Relaxed surfaces of PbO2 (P42/mnm)

Miller indices refer to the conventional cell with roughly a = 5.0 Å, c = 3.4 Å. A slab's termination, or an adsorbate's site, needn't be the most stable one. Unless it was free, the lattice is the bulk crystal's, which may come from another functional.

A (001) slab (20 O and 10 Pb atoms), relaxed in r2SCAN:
30
Lattice="4.9854 0 0 0 4.9854 0 0 0 29.7406" pbc="T T F"
O 1.429 1.429 7.087
O 3.556 3.556 7.087
Pb 0 0 7.369
Pb 2.493 2.493 8.795
O 3.995 0.99 8.976
O 0.99 3.995 8.976
O 1.529 1.529 10.569
O 3.456 3.456 10.569
Pb 0 0 10.686
Pb 2.493 2.493 12.269
O 4.021 0.965 12.351
O 0.965 4.021 12.351
O 1.532 1.532 13.993
O 3.454 3.454 13.993
Pb 0 0 14.059
O 4.024 0.961 15.748
Pb 2.493 2.493 15.682
O 0.961 4.024 15.748
O 1.528 1.528 17.389
O 3.457 3.457 17.389
Pb 0 0 17.471
Pb 2.493 2.493 19.054
O 4.022 0.964 19.172
O 0.964 4.022 19.172
O 1.502 1.502 20.764
O 3.483 3.483 20.764
Pb 0 0 20.945
Pb 2.493 2.493 22.372
O 3.922 1.063 22.653
O 1.063 3.922 22.653
